Relaxed structures from a DFT study of these cases:
- a 2-atom Pt cluster on Ru(0001), with a quarter layer of O in hcp hollows (2×2)
- a single Pt adatom on Ru(0001), with a quarter layer of O in hcp hollows (2×2)
- a 3-atom Pt cluster on Ru(0001), with a quarter layer of O in hcp hollows (2×2)
- a 4-atom Pt cluster on Ru(0001), with a quarter layer of O in hcp hollows (2×2)
- a 5-atom Pt cluster on Ru(0001), with a quarter layer of O in hcp hollows (2×2)
- a 6-atom Pt cluster on Ru(0001), with a quarter layer of O in hcp hollows (2×2)

They can include metastable forms and reference structures, such as a clean host or a free molecule. Learned potentials proposed many of the starting structures, and made any amorphous part.

A slab (O4Pt3Ru64), relaxed in r2SCAN+rVV10 with the first 32 atoms held:
71
Lattice="10.788 0 0 -5.394 9.3427 0 0 0 26" pbc="T T F"
Ru -0.004 1.56 2
Ru 2.693 1.56 2
Ru 5.39 1.56 2
Ru 8.087 1.56 2
Ru -1.353 3.896 2
Ru 1.344 3.896 2
Ru 4.041 3.896 2
Ru 6.738 3.896 2
Ru -2.701 6.231 2
Ru -0.004 6.231 2
Ru 2.693 6.231 2
Ru 5.39 6.231 2
Ru -4.05 8.567 2
Ru -1.353 8.567 2
Ru 1.344 8.567 2
Ru 4.041 8.567 2
Ru 1.344 0.781 4.126
Ru 4.041 0.781 4.126
Ru 6.738 0.781 4.126
Ru 9.435 0.781 4.126
Ru -0.004 3.117 4.126
Ru 2.693 3.117 4.126
Ru 5.39 3.117 4.126
Ru 8.087 3.117 4.126
Ru -1.353 5.453 4.126
Ru 1.344 5.453 4.126
Ru 4.041 5.453 4.126
Ru 6.738 5.453 4.126
Ru -2.701 7.788 4.126
Ru -0.004 7.788 4.126
Ru 2.693 7.788 4.126
Ru 5.39 7.788 4.126
Ru 2.681 1.547 6.235
Ru 0 1.554 6.213
Ru 8.12 1.554 6.236
Ru 4.036 3.909 6.24
Ru 6.743 3.907 6.231
Ru -2.705 6.231 6.234
Ru 2.701 6.229 6.23
Ru 1.354 8.55 6.241
Ru 5.378 1.559 6.256
Ru -1.332 3.907 6.275
Ru 1.333 3.905 6.28
Ru -0.002 6.229 6.283
Ru 5.383 6.219 6.275
Ru -4.034 8.584 6.267
Ru -1.369 8.576 6.251
Ru 4.024 8.579 6.262
Ru 6.878 0.725 8.29
Ru 2.725 3.082 8.296
Ru 8.072 3.106 8.29
Ru 5.406 3.175 8.32
Ru 5.386 7.773 8.278
Ru -0.007 7.877 8.349
Ru 2.702 7.887 8.346
Ru 1.421 0.731 8.355
Ru 3.938 0.691 8.419
Ru 9.378 0.739 8.354
Ru 0.007 3.212 8.364
Ru -1.265 5.404 8.383
Ru 1.255 5.424 8.378
Ru 4.084 5.426 8.401
Ru 6.684 5.416 8.375
Ru -2.752 7.846 8.35
O 0.01 1.553 9.483
O -2.682 6.242 9.51
O 2.648 6.302 9.501
O -0.689 8.959 9.959
Pt 5.584 1.419 10.345
Pt 4.044 3.713 10.414
Pt 6.829 3.631 10.469

A slab (O4Pt3Ru64), relaxed in RPBE with the first 32 atoms held:
71
Lattice="10.788 0 0 -5.394 9.3427 0 0 0 26" pbc="T T F"
Ru -0.004 1.56 2
Ru 2.693 1.56 2
Ru 5.39 1.56 2
Ru 8.087 1.56 2
Ru -1.353 3.896 2
Ru 1.344 3.896 2
Ru 4.041 3.896 2
Ru 6.738 3.896 2
Ru -2.701 6.231 2
Ru -0.004 6.231 2
Ru 2.693 6.231 2
Ru 5.39 6.231 2
Ru -4.05 8.567 2
Ru -1.353 8.567 2
Ru 1.344 8.567 2
Ru 4.041 8.567 2
Ru 1.344 0.781 4.126
Ru 4.041 0.781 4.126
Ru 6.738 0.781 4.126
Ru 9.435 0.781 4.126
Ru -0.004 3.117 4.126
Ru 2.693 3.117 4.126
Ru 5.39 3.117 4.126
Ru 8.087 3.117 4.126
Ru -1.353 5.453 4.126
Ru 1.344 5.453 4.126
Ru 4.041 5.453 4.126
Ru 6.738 5.453 4.126
Ru -2.701 7.788 4.126
Ru -0.004 7.788 4.126
Ru 2.693 7.788 4.126
Ru 5.39 7.788 4.126
Ru -2.705 6.23 6.249
Ru 2.695 1.538 6.307
Ru 8.086 1.539 6.329
Ru -0.005 1.561 6.256
Ru 5.395 1.564 6.271
Ru -1.347 3.902 6.302
Ru 1.329 3.903 6.296
Ru 4.053 3.907 6.326
Ru 6.728 3.908 6.34
Ru -0.012 6.216 6.301
Ru 2.694 6.237 6.276
Ru 5.39 6.208 6.332
Ru -4.038 8.57 6.312
Ru -1.366 8.575 6.311
Ru 1.347 8.575 6.33
Ru 4.033 8.582 6.332
Ru 1.446 0.732 8.433
Ru 3.956 0.738 8.441
Ru 2.694 3.123 8.35
Ru 8.091 3.108 8.405
Ru 0.004 3.221 8.425
Ru -1.283 5.405 8.434
Ru 1.23 5.398 8.411
Ru 0.001 7.791 8.36
Ru 5.407 7.788 8.426
Ru -2.691 7.872 8.448
Ru 6.762 0.758 8.517
Ru 9.414 0.788 8.507
Ru 5.391 3.204 8.476
Ru 4.077 5.409 8.528
Ru 6.7 5.418 8.499
Ru 2.667 7.837 8.503
O 0.163 1.655 9.625
O 2.515 6.132 9.64
O 5.257 1.577 9.662
O -2.604 6.246 9.656
Pt 5.325 6.311 10.638
Pt 4.016 8.542 10.637
Pt 8.049 1.421 10.653

A slab (O4Pt3Ru64), relaxed in PBEsol with the first 32 atoms held:
71
Lattice="10.788 0 0 -5.394 9.3427 0 0 0 26" pbc="T T F"
Ru -0.004 1.56 2
Ru 2.693 1.56 2
Ru 5.39 1.56 2
Ru 8.087 1.56 2
Ru -1.353 3.896 2
Ru 1.344 3.896 2
Ru 4.041 3.896 2
Ru 6.738 3.896 2
Ru -2.701 6.231 2
Ru -0.004 6.231 2
Ru 2.693 6.231 2
Ru 5.39 6.231 2
Ru -4.05 8.567 2
Ru -1.353 8.567 2
Ru 1.344 8.567 2
Ru 4.041 8.567 2
Ru 1.344 0.781 4.126
Ru 4.041 0.781 4.126
Ru 6.738 0.781 4.126
Ru 9.435 0.781 4.126
Ru -0.004 3.117 4.126
Ru 2.693 3.117 4.126
Ru 5.39 3.117 4.126
Ru 8.087 3.117 4.126
Ru -1.353 5.453 4.126
Ru 1.344 5.453 4.126
Ru 4.041 5.453 4.126
Ru 6.738 5.453 4.126
Ru -2.701 7.788 4.126
Ru -0.004 7.788 4.126
Ru 2.693 7.788 4.126
Ru 5.39 7.788 4.126
Ru -0.001 1.563 6.209
Ru 5.393 1.565 6.224
Ru -1.346 3.904 6.247
Ru 1.327 3.905 6.243
Ru -2.705 6.229 6.206
Ru -0.013 6.212 6.247
Ru 2.691 6.234 6.227
Ru 2.695 1.537 6.25
Ru 8.084 1.539 6.26
Ru 4.053 3.904 6.265
Ru 6.726 3.909 6.279
Ru 5.392 6.203 6.264
Ru -4.033 8.574 6.251
Ru -1.367 8.576 6.254
Ru 1.343 8.573 6.265
Ru 4.03 8.583 6.259
Ru 1.448 0.731 8.329
Ru 3.954 0.735 8.335
Ru 2.693 3.123 8.256
Ru 8.089 3.105 8.307
Ru 0.001 3.224 8.324
Ru -1.284 5.403 8.331
Ru 1.225 5.396 8.312
Ru 0.001 7.789 8.262
Ru 5.411 7.795 8.307
Ru -2.692 7.878 8.341
Ru 6.766 0.754 8.386
Ru 9.415 0.786 8.366
Ru 5.392 3.208 8.369
Ru 4.079 5.409 8.398
Ru 6.693 5.417 8.385
Ru 2.666 7.84 8.376
O 0.139 1.64 9.464
O 5.28 1.574 9.493
O 2.541 6.149 9.475
O -2.625 6.249 9.492
Pt 5.307 6.35 10.442
Pt 4.021 8.551 10.447
Pt 8.075 1.401 10.457

A slab (O4Pt3Ru64), relaxed in RPBE with the first 32 atoms held:
71
Lattice="10.788 0 0 -5.394 9.3427 0 0 0 26" pbc="T T F"
Ru -0.004 1.56 2
Ru 2.693 1.56 2
Ru 5.39 1.56 2
Ru 8.087 1.56 2
Ru -1.353 3.896 2
Ru 1.344 3.896 2
Ru 4.041 3.896 2
Ru 6.738 3.896 2
Ru -2.701 6.231 2
Ru -0.004 6.231 2
Ru 2.693 6.231 2
Ru 5.39 6.231 2
Ru -4.05 8.567 2
Ru -1.353 8.567 2
Ru 1.344 8.567 2
Ru 4.041 8.567 2
Ru 1.344 0.781 4.126
Ru 4.041 0.781 4.126
Ru 6.738 0.781 4.126
Ru 9.435 0.781 4.126
Ru -0.004 3.117 4.126
Ru 2.693 3.117 4.126
Ru 5.39 3.117 4.126
Ru 8.087 3.117 4.126
Ru -1.353 5.453 4.126
Ru 1.344 5.453 4.126
Ru 4.041 5.453 4.126
Ru 6.738 5.453 4.126
Ru -2.701 7.788 4.126
Ru -0.004 7.788 4.126
Ru 2.693 7.788 4.126
Ru 5.39 7.788 4.126
Ru -0.003 1.566 6.247
Ru 5.399 1.562 6.249
Ru 2.69 1.538 6.332
Ru 8.088 1.54 6.322
Ru -1.332 3.912 6.333
Ru 1.322 3.911 6.329
Ru 4.054 3.901 6.313
Ru 6.717 3.902 6.306
Ru -2.698 6.216 6.262
Ru -0.002 6.206 6.339
Ru 2.685 6.228 6.257
Ru 5.385 6.215 6.313
Ru -4.039 8.587 6.329
Ru -1.372 8.58 6.311
Ru 1.364 8.585 6.315
Ru 4.028 8.582 6.327
Ru 2.683 3.13 8.376
Ru 8.091 3.13 8.36
Ru 5.387 3.191 8.443
Ru 4.118 5.406 8.444
Ru 6.633 5.395 8.425
Ru 0.001 7.811 8.387
Ru 5.386 7.789 8.369
Ru 6.825 0.74 8.453
Ru 1.414 0.754 8.527
Ru 3.986 0.751 8.496
Ru 9.371 0.752 8.465
Ru 0.001 3.183 8.47
Ru -1.305 5.408 8.534
Ru 1.315 5.416 8.541
Ru -2.732 7.852 8.477
Ru 2.708 7.876 8.465
O 5.467 1.601 9.642
O -2.837 6.145 9.631
O -0.051 1.584 9.682
O 2.805 6.242 9.674
Pt -0.093 6.589 10.555
Pt -2.482 9.193 10.645
Pt -1.171 7.929 12.362

A slab (O4Pt3Ru64), relaxed in PBEsol with the first 32 atoms held:
71
Lattice="10.788 0 0 -5.394 9.3427 0 0 0 26" pbc="T T F"
Ru -0.004 1.56 2
Ru 2.693 1.56 2
Ru 5.39 1.56 2
Ru 8.087 1.56 2
Ru -1.353 3.896 2
Ru 1.344 3.896 2
Ru 4.041 3.896 2
Ru 6.738 3.896 2
Ru -2.701 6.231 2
Ru -0.004 6.231 2
Ru 2.693 6.231 2
Ru 5.39 6.231 2
Ru -4.05 8.567 2
Ru -1.353 8.567 2
Ru 1.344 8.567 2
Ru 4.041 8.567 2
Ru 1.344 0.781 4.126
Ru 4.041 0.781 4.126
Ru 6.738 0.781 4.126
Ru 9.435 0.781 4.126
Ru -0.004 3.117 4.126
Ru 2.693 3.117 4.126
Ru 5.39 3.117 4.126
Ru 8.087 3.117 4.126
Ru -1.353 5.453 4.126
Ru 1.344 5.453 4.126
Ru 4.041 5.453 4.126
Ru 6.738 5.453 4.126
Ru -2.701 7.788 4.126
Ru -0.004 7.788 4.126
Ru 2.693 7.788 4.126
Ru 5.39 7.788 4.126
Ru -0.002 1.565 6.203
Ru 5.403 1.563 6.204
Ru 6.714 3.902 6.25
Ru -2.699 6.212 6.215
Ru 2.686 6.227 6.214
Ru -1.374 8.581 6.242
Ru 2.689 1.536 6.266
Ru 8.089 1.538 6.261
Ru -1.33 3.908 6.269
Ru 1.32 3.91 6.268
Ru 4.057 3.902 6.256
Ru -0.001 6.201 6.272
Ru 5.385 6.211 6.255
Ru -4.04 8.587 6.263
Ru 1.369 8.589 6.253
Ru 4.028 8.583 6.266
Ru 6.829 0.738 8.344
Ru 2.682 3.128 8.274
Ru 8.09 3.13 8.26
Ru 5.385 3.194 8.336
Ru 4.121 5.402 8.337
Ru 6.631 5.394 8.323
Ru 0.001 7.821 8.273
Ru 5.387 7.787 8.269
Ru 1.427 0.746 8.409
Ru 3.981 0.748 8.368
Ru 9.369 0.748 8.352
Ru 0.001 3.183 8.358
Ru -1.306 5.401 8.404
Ru 1.311 5.411 8.419
Ru -2.73 7.856 8.351
Ru 2.707 7.879 8.354
O -0.041 1.577 9.51
O 5.456 1.589 9.474
O -2.816 6.159 9.466
O 2.789 6.244 9.505
Pt -0.101 6.576 10.363
Pt -2.467 9.183 10.472
Pt -1.172 7.9 12.113

A slab (O4Pt4Ru64), relaxed in r2SCAN+rVV10 with the first 32 atoms held:
72
Lattice="10.788 0 0 -5.394 9.3427 0 0 0 26" pbc="T T F"
Ru -0.004 1.56 2
Ru 2.693 1.56 2
Ru 5.39 1.56 2
Ru 8.087 1.56 2
Ru -1.353 3.896 2
Ru 1.344 3.896 2
Ru 4.041 3.896 2
Ru 6.738 3.896 2
Ru -2.701 6.231 2
Ru -0.004 6.231 2
Ru 2.693 6.231 2
Ru 5.39 6.231 2
Ru -4.05 8.567 2
Ru -1.353 8.567 2
Ru 1.344 8.567 2
Ru 4.041 8.567 2
Ru 1.344 0.781 4.126
Ru 4.041 0.781 4.126
Ru 6.738 0.781 4.126
Ru 9.435 0.781 4.126
Ru -0.004 3.117 4.126
Ru 2.693 3.117 4.126
Ru 5.39 3.117 4.126
Ru 8.087 3.117 4.126
Ru -1.353 5.453 4.126
Ru 1.344 5.453 4.126
Ru 4.041 5.453 4.126
Ru 6.738 5.453 4.126
Ru -2.701 7.788 4.126
Ru -0.004 7.788 4.126
Ru 2.693 7.788 4.126
Ru 5.39 7.788 4.126
Ru -0.004 1.57 6.205
Ru 5.39 1.56 6.221
Ru -2.692 6.226 6.205
Ru 2.684 6.226 6.205
Ru 2.7 1.538 6.278
Ru 8.081 1.539 6.278
Ru -1.333 3.906 6.259
Ru 1.324 3.907 6.258
Ru 4.064 3.9 6.278
Ru 6.716 3.9 6.277
Ru -0.003 6.209 6.259
Ru 5.39 6.198 6.251
Ru -4.021 8.583 6.251
Ru -1.368 8.584 6.277
Ru 1.36 8.583 6.278
Ru 4.012 8.584 6.25
Ru 2.693 3.117 8.284
Ru 8.088 3.118 8.284
Ru -0.004 3.222 8.337
Ru -1.262 5.4 8.337
Ru 1.253 5.399 8.337
Ru -0.005 7.787 8.285
Ru 5.39 7.788 8.272
Ru 3.97 0.739 8.428
Ru 6.81 0.74 8.428
Ru 1.413 0.754 8.364
Ru 9.366 0.754 8.365
Ru 5.391 3.2 8.428
Ru 4.099 5.407 8.364
Ru 6.68 5.407 8.364
Ru -2.691 7.862 8.364
Ru 2.682 7.862 8.365
O -0.004 1.657 9.483
O -2.618 6.183 9.483
O 2.609 6.183 9.483
O 5.389 1.56 9.57
Pt 5.39 5.227 10.519
Pt -3.179 9.069 10.519
Pt 3.174 9.068 10.52
Pt 5.391 7.788 10.763

A slab (O4Pt4Ru64), relaxed in r2SCAN+rVV10 with the first 32 atoms held:
72
Lattice="10.788 0 0 -5.394 9.3427 0 0 0 26" pbc="T T F"
Ru -0.004 1.56 2
Ru 2.693 1.56 2
Ru 5.39 1.56 2
Ru 8.087 1.56 2
Ru -1.353 3.896 2
Ru 1.344 3.896 2
Ru 4.041 3.896 2
Ru 6.738 3.896 2
Ru -2.701 6.231 2
Ru -0.004 6.231 2
Ru 2.693 6.231 2
Ru 5.39 6.231 2
Ru -4.05 8.567 2
Ru -1.353 8.567 2
Ru 1.344 8.567 2
Ru 4.041 8.567 2
Ru 1.344 0.781 4.126
Ru 4.041 0.781 4.126
Ru 6.738 0.781 4.126
Ru 9.435 0.781 4.126
Ru -0.004 3.117 4.126
Ru 2.693 3.117 4.126
Ru 5.39 3.117 4.126
Ru 8.087 3.117 4.126
Ru -1.353 5.453 4.126
Ru 1.344 5.453 4.126
Ru 4.041 5.453 4.126
Ru 6.738 5.453 4.126
Ru -2.701 7.788 4.126
Ru -0.004 7.788 4.126
Ru 2.693 7.788 4.126
Ru 5.39 7.788 4.126
Ru -0.006 1.562 6.213
Ru 5.392 1.554 6.216
Ru 8.091 1.551 6.249
Ru -2.699 6.234 6.235
Ru 2.699 6.23 6.223
Ru 1.364 8.571 6.245
Ru 4.028 8.579 6.249
Ru 2.691 1.53 6.257
Ru -1.339 3.904 6.286
Ru 1.32 3.915 6.27
Ru 4.061 3.9 6.271
Ru 6.723 3.913 6.269
Ru -0.004 6.213 6.274
Ru 5.394 6.224 6.276
Ru -4.038 8.575 6.266
Ru -1.369 8.574 6.262
Ru 6.85 0.711 8.318
Ru 9.339 0.734 8.329
Ru 2.689 3.115 8.325
Ru 8.077 3.122 8.314
Ru 0.001 7.792 8.268
Ru 5.39 7.79 8.276
Ru 2.705 7.903 8.323
Ru 1.379 0.724 8.379
Ru 3.981 0.714 8.361
Ru 5.422 3.15 8.389
Ru -0.025 3.192 8.394
Ru -1.266 5.41 8.388
Ru 1.276 5.441 8.392
Ru 4.111 5.437 8.393
Ru 6.698 5.454 8.398
Ru -2.695 7.889 8.361
O 5.473 1.403 9.472
O -0.118 1.503 9.501
O -2.631 6.316 9.515
O 2.694 6.369 9.49
Pt 2.689 1.549 10.449
Pt 1.449 3.918 10.496
Pt 4.066 3.87 10.527
Pt 6.623 4.028 10.492

A slab (O4Pt4Ru64), relaxed in r2SCAN+rVV10 with the first 32 atoms held:
72
Lattice="10.788 0 0 -5.394 9.3427 0 0 0 26" pbc="T T F"
Ru -0.004 1.56 2
Ru 2.693 1.56 2
Ru 5.39 1.56 2
Ru 8.087 1.56 2
Ru -1.353 3.896 2
Ru 1.344 3.896 2
Ru 4.041 3.896 2
Ru 6.738 3.896 2
Ru -2.701 6.231 2
Ru -0.004 6.231 2
Ru 2.693 6.231 2
Ru 5.39 6.231 2
Ru -4.05 8.567 2
Ru -1.353 8.567 2
Ru 1.344 8.567 2
Ru 4.041 8.567 2
Ru 1.344 0.781 4.126
Ru 4.041 0.781 4.126
Ru 6.738 0.781 4.126
Ru 9.435 0.781 4.126
Ru -0.004 3.117 4.126
Ru 2.693 3.117 4.126
Ru 5.39 3.117 4.126
Ru 8.087 3.117 4.126
Ru -1.353 5.453 4.126
Ru 1.344 5.453 4.126
Ru 4.041 5.453 4.126
Ru 6.738 5.453 4.126
Ru -2.701 7.788 4.126
Ru -0.004 7.788 4.126
Ru 2.693 7.788 4.126
Ru 5.39 7.788 4.126
Ru -0.003 1.559 6.211
Ru 5.384 1.559 6.212
Ru -2.703 6.237 6.212
Ru 2.691 6.232 6.241
Ru 2.691 1.54 6.25
Ru 8.086 1.523 6.268
Ru -1.321 3.915 6.268
Ru 1.325 3.91 6.273
Ru 4.059 3.91 6.274
Ru 6.705 3.915 6.267
Ru -0.003 6.209 6.273
Ru 5.386 6.209 6.274
Ru -4.033 8.578 6.251
Ru -1.372 8.578 6.25
Ru 1.364 8.577 6.273
Ru 4.019 8.577 6.273
Ru 1.437 0.728 8.329
Ru 3.946 0.727 8.329
Ru 2.692 3.109 8.272
Ru 8.086 3.118 8.302
Ru -0.012 7.793 8.272
Ru 5.396 7.793 8.272
Ru -2.702 7.898 8.33
Ru 6.781 0.719 8.396
Ru 9.389 0.719 8.396
Ru 0.027 3.188 8.396
Ru 5.356 3.188 8.396
Ru -1.277 5.446 8.396
Ru 1.274 5.413 8.381
Ru 4.108 5.414 8.381
Ru 6.66 5.446 8.396
Ru 2.692 7.869 8.381
O 0.108 1.495 9.504
O 5.274 1.494 9.505
O 2.691 6.232 9.512
O -2.702 6.364 9.505
Pt 8.085 1.557 10.456
Pt -1.351 3.898 10.456
Pt 6.734 3.898 10.456
Pt 8.084 3.118 12.502

A slab (O4Pt4Ru64), relaxed in r2SCAN+rVV10 with the first 32 atoms held:
72
Lattice="10.788 0 0 -5.394 9.3427 0 0 0 26" pbc="T T F"
Ru -0.004 1.56 2
Ru 2.693 1.56 2
Ru 5.39 1.56 2
Ru 8.087 1.56 2
Ru -1.353 3.896 2
Ru 1.344 3.896 2
Ru 4.041 3.896 2
Ru 6.738 3.896 2
Ru -2.701 6.231 2
Ru -0.004 6.231 2
Ru 2.693 6.231 2
Ru 5.39 6.231 2
Ru -4.05 8.567 2
Ru -1.353 8.567 2
Ru 1.344 8.567 2
Ru 4.041 8.567 2
Ru 1.344 0.781 4.126
Ru 4.041 0.781 4.126
Ru 6.738 0.781 4.126
Ru 9.435 0.781 4.126
Ru -0.004 3.117 4.126
Ru 2.693 3.117 4.126
Ru 5.39 3.117 4.126
Ru 8.087 3.117 4.126
Ru -1.353 5.453 4.126
Ru 1.344 5.453 4.126
Ru 4.041 5.453 4.126
Ru 6.738 5.453 4.126
Ru -2.701 7.788 4.126
Ru -0.004 7.788 4.126
Ru 2.693 7.788 4.126
Ru 5.39 7.788 4.126
Ru 0.01 1.567 6.21
Ru 5.375 1.567 6.21
Ru -2.701 6.231 6.214
Ru 2.693 6.228 6.217
Ru 2.693 1.535 6.252
Ru 8.087 1.542 6.258
Ru -1.323 3.907 6.276
Ru 1.323 3.909 6.275
Ru 4.062 3.906 6.276
Ru 6.707 3.908 6.275
Ru 0.003 6.21 6.278
Ru 5.384 6.21 6.278
Ru -4.034 8.572 6.258
Ru -1.37 8.573 6.257
Ru 1.367 8.568 6.275
Ru 4.017 8.57 6.274
Ru 1.435 0.722 8.332
Ru 3.952 0.722 8.332
Ru 2.692 3.107 8.272
Ru 8.086 3.099 8.326
Ru -0.012 7.778 8.282
Ru 5.395 7.778 8.282
Ru -2.702 7.894 8.339
Ru 6.797 0.728 8.364
Ru 9.377 0.729 8.363
Ru 0.027 3.182 8.384
Ru 5.358 3.181 8.383
Ru -1.281 5.449 8.405
Ru 1.285 5.417 8.378
Ru 4.102 5.415 8.379
Ru 6.668 5.45 8.405
Ru 2.692 7.884 8.428
O 0.093 1.502 9.488
O 5.294 1.502 9.487
O 2.694 6.198 9.528
O -2.7 6.366 9.523
Pt -1.383 3.789 10.431
Pt 6.765 3.792 10.43
Pt 8.088 0.335 10.499
Pt 8.083 2.322 12.059

A slab (O4Pt4Ru64), relaxed in r2SCAN+rVV10 with the first 32 atoms held:
72
Lattice="10.788 0 0 -5.394 9.3427 0 0 0 26" pbc="T T F"
Ru -0.004 1.56 2
Ru 2.693 1.56 2
Ru 5.39 1.56 2
Ru 8.087 1.56 2
Ru -1.353 3.896 2
Ru 1.344 3.896 2
Ru 4.041 3.896 2
Ru 6.738 3.896 2
Ru -2.701 6.231 2
Ru -0.004 6.231 2
Ru 2.693 6.231 2
Ru 5.39 6.231 2
Ru -4.05 8.567 2
Ru -1.353 8.567 2
Ru 1.344 8.567 2
Ru 4.041 8.567 2
Ru 1.344 0.781 4.126
Ru 4.041 0.781 4.126
Ru 6.738 0.781 4.126
Ru 9.435 0.781 4.126
Ru -0.004 3.117 4.126
Ru 2.693 3.117 4.126
Ru 5.39 3.117 4.126
Ru 8.087 3.117 4.126
Ru -1.353 5.453 4.126
Ru 1.344 5.453 4.126
Ru 4.041 5.453 4.126
Ru 6.738 5.453 4.126
Ru -2.701 7.788 4.126
Ru -0.004 7.788 4.126
Ru 2.693 7.788 4.126
Ru 5.39 7.788 4.126
Ru -0.003 1.57 6.237
Ru 5.387 1.57 6.209
Ru -1.347 3.892 6.241
Ru 6.725 3.895 6.235
Ru -2.714 6.225 6.246
Ru 0.007 6.224 6.229
Ru 2.688 6.242 6.242
Ru -4.058 8.58 6.233
Ru -1.337 8.592 6.229
Ru 2.698 1.538 6.252
Ru 8.089 1.539 6.283
Ru 1.337 3.899 6.271
Ru 4.059 3.905 6.264
Ru 5.388 6.214 6.251
Ru 1.356 8.581 6.29
Ru 4.047 8.568 6.286
Ru 1.457 0.731 8.324
Ru 3.972 0.744 8.34
Ru 2.68 3.118 8.272
Ru 8.06 3.177 8.317
Ru -1.291 5.447 8.293
Ru 4.062 5.393 8.348
Ru 5.47 7.747 8.345
Ru -0.021 7.769 8.296
Ru -2.676 7.934 8.285
Ru 9.414 0.733 8.406
Ru 6.788 0.758 8.396
Ru 0.009 3.196 8.4
Ru 5.369 3.228 8.353
Ru 1.282 5.43 8.37
Ru 6.604 5.41 8.417
Ru 2.687 7.896 8.397
O 0.145 1.513 9.486
O 5.305 1.602 9.489
O 2.707 6.242 9.514
O 6.079 6.623 9.959
Pt -2.709 6.455 10.337
Pt 8.168 1.679 10.448
Pt -1.502 3.981 10.488
Pt -0.164 6.296 10.506

A slab (O4Pt4Ru64), relaxed in RPBE with the first 32 atoms held:
72
Lattice="10.788 0 0 -5.394 9.3427 0 0 0 26" pbc="T T F"
Ru -0.004 1.56 2
Ru 2.693 1.56 2
Ru 5.39 1.56 2
Ru 8.087 1.56 2
Ru -1.353 3.896 2
Ru 1.344 3.896 2
Ru 4.041 3.896 2
Ru 6.738 3.896 2
Ru -2.701 6.231 2
Ru -0.004 6.231 2
Ru 2.693 6.231 2
Ru 5.39 6.231 2
Ru -4.05 8.567 2
Ru -1.353 8.567 2
Ru 1.344 8.567 2
Ru 4.041 8.567 2
Ru 1.344 0.781 4.126
Ru 4.041 0.781 4.126
Ru 6.738 0.781 4.126
Ru 9.435 0.781 4.126
Ru -0.004 3.117 4.126
Ru 2.693 3.117 4.126
Ru 5.39 3.117 4.126
Ru 8.087 3.117 4.126
Ru -1.353 5.453 4.126
Ru 1.344 5.453 4.126
Ru 4.041 5.453 4.126
Ru 6.738 5.453 4.126
Ru -2.701 7.788 4.126
Ru -0.004 7.788 4.126
Ru 2.693 7.788 4.126
Ru 5.39 7.788 4.126
Ru -0.004 1.565 6.247
Ru -2.697 6.229 6.247
Ru 2.688 6.229 6.247
Ru 2.697 1.54 6.332
Ru 8.082 1.54 6.332
Ru 5.39 1.56 6.259
Ru -1.339 3.904 6.301
Ru 1.33 3.904 6.301
Ru 4.061 3.901 6.332
Ru 6.719 3.901 6.332
Ru -0.004 6.215 6.302
Ru 5.39 6.205 6.313
Ru -4.027 8.58 6.313
Ru -1.367 8.581 6.332
Ru 1.359 8.581 6.332
Ru 4.018 8.58 6.313
Ru 2.692 3.118 8.37
Ru 8.088 3.118 8.37
Ru -0.004 3.218 8.416
Ru -1.266 5.402 8.417
Ru 1.257 5.402 8.417
Ru -0.004 7.787 8.37
Ru 5.39 7.788 8.385
Ru 3.983 0.748 8.526
Ru 6.796 0.748 8.526
Ru 1.407 0.762 8.473
Ru 9.372 0.762 8.473
Ru 5.39 3.184 8.526
Ru 4.09 5.407 8.473
Ru 6.689 5.407 8.473
Ru -2.687 7.853 8.473
Ru 2.678 7.852 8.473
O -0.004 1.685 9.625
O -2.594 6.168 9.626
O 2.585 6.168 9.626
O 5.39 1.559 9.725
Pt 5.389 5.19 10.67
Pt -3.148 9.088 10.667
Pt 3.14 9.086 10.666
Pt 5.39 7.787 10.935

A slab (O4Pt4Ru64), relaxed in PBEsol with the first 32 atoms held:
72
Lattice="10.788 0 0 -5.394 9.3427 0 0 0 26" pbc="T T F"
Ru -0.004 1.56 2
Ru 2.693 1.56 2
Ru 5.39 1.56 2
Ru 8.087 1.56 2
Ru -1.353 3.896 2
Ru 1.344 3.896 2
Ru 4.041 3.896 2
Ru 6.738 3.896 2
Ru -2.701 6.231 2
Ru -0.004 6.231 2
Ru 2.693 6.231 2
Ru 5.39 6.231 2
Ru -4.05 8.567 2
Ru -1.353 8.567 2
Ru 1.344 8.567 2
Ru 4.041 8.567 2
Ru 1.344 0.781 4.126
Ru 4.041 0.781 4.126
Ru 6.738 0.781 4.126
Ru 9.435 0.781 4.126
Ru -0.004 3.117 4.126
Ru 2.693 3.117 4.126
Ru 5.39 3.117 4.126
Ru 8.087 3.117 4.126
Ru -1.353 5.453 4.126
Ru 1.344 5.453 4.126
Ru 4.041 5.453 4.126
Ru 6.738 5.453 4.126
Ru -2.701 7.788 4.126
Ru -0.004 7.788 4.126
Ru 2.693 7.788 4.126
Ru 5.39 7.788 4.126
Ru -0.004 1.569 6.201
Ru 5.39 1.56 6.216
Ru -1.335 3.905 6.249
Ru 1.327 3.906 6.249
Ru -2.694 6.227 6.201
Ru -0.004 6.211 6.249
Ru 2.685 6.227 6.201
Ru 5.39 6.199 6.242
Ru -4.022 8.583 6.242
Ru 4.013 8.583 6.242
Ru 2.7 1.54 6.269
Ru 8.08 1.54 6.269
Ru 4.062 3.899 6.269
Ru 6.718 3.9 6.269
Ru -1.366 8.582 6.269
Ru 1.358 8.582 6.269
Ru 1.41 0.757 8.35
Ru 2.691 3.118 8.274
Ru 8.088 3.118 8.274
Ru -0.004 3.218 8.32
Ru -1.265 5.402 8.32
Ru 1.257 5.402 8.321
Ru 4.095 5.407 8.35
Ru 6.684 5.407 8.35
Ru -0.004 7.787 8.274
Ru 5.39 7.788 8.261
Ru -2.689 7.858 8.35
Ru 3.972 0.742 8.413
Ru 6.807 0.741 8.412
Ru 9.369 0.757 8.35
Ru 5.39 3.197 8.413
Ru 2.681 7.858 8.35
O 5.39 1.56 9.548
O -0.004 1.655 9.464
O -2.618 6.183 9.464
O 2.61 6.183 9.464
Pt 5.39 5.24 10.497
Pt -3.191 9.063 10.498
Pt 3.185 9.062 10.498
Pt 5.391 7.788 10.735
